Relaxed point defects in SnSiGe2 (I-42d)

Each is one defect in a periodic cell, named by the atoms that it adds and removes. Nearby atoms may have rearranged, and its site needn't be the most stable one. Unless it was free, the lattice is the bulk crystal's, which may come from another functional.

One Si vacancy (Ge32Si15Sn16), relaxed in r2SCAN:
63
Lattice="-11.6732 0 0 0 -11.6732 0 17.5098 17.5098 11.5757" pbc="T T T"
Si -2.911 -8.757 0.019
Sn 0 -5.837 0
Si -8.763 -2.917 0.019
Sn -5.837 0 0
Sn 0 0 0.015
Ge -7.488 -7.292 1.442
Ge -4.185 -4.381 1.442
Ge -1.662 -1.473 1.449
Ge 1.662 1.473 1.449
Ge -1.651 -7.296 1.472
Ge 1.651 -4.377 1.472
Ge -7.507 -1.451 1.47
Ge -4.166 1.451 1.47
Si 2.918 -5.851 2.915
Si -2.918 -5.822 2.915
Sn -5.826 -2.911 2.905
Sn 0.018 -2.875 2.938
Si -2.864 0.007 2.933
Si 2.864 -0.007 2.933
Sn -5.847 2.911 2.905
Sn -0.018 2.875 2.938
Ge 4.365 -4.552 4.347
Ge -4.365 4.552 4.347
Ge -1.457 -4.544 4.362
Ge -4.351 -1.264 4.354
Ge 4.351 1.264 4.354
Ge 1.457 4.544 4.362
Ge 1.237 -1.046 4.458
Ge -1.237 1.046 4.458
Sn 2.833 -2.834 5.726
Sn -2.833 2.834 5.726
Si 5.837 0 5.782
Sn 2.834 2.833 5.849
Si 0 5.837 5.793
Si 5.837 5.837 5.788
Sn 8.84 8.841 5.849
Ge 1.046 1.237 7.118
Ge 10.627 10.436 7.118
Ge 7.129 1.457 7.214
Ge 4.552 4.365 7.228
Ge 10.409 4.351 7.222
Ge 1.264 7.322 7.222
Ge 7.121 7.308 7.228
Ge 4.544 10.216 7.214
Si 11.68 2.864 8.643
Si 11.666 8.809 8.643
Sn 2.875 11.691 8.638
Sn 8.798 11.655 8.638
Si 5.851 2.918 8.66
Sn 2.911 5.847 8.671
Sn 8.762 5.826 8.671
Si 5.822 8.755 8.66
Ge 7.292 4.185 10.134
Ge 13.124 4.166 10.106
Ge 4.381 7.488 10.134
Ge 10.223 7.507 10.106
Ge 7.296 10.022 10.104
Ge 13.147 10.012 10.127
Ge 4.377 13.324 10.104
Ge 10.2 13.335 10.127
Si 8.757 8.763 11.556
Sn 11.673 11.673 11.561
Si 14.59 14.584 11.556
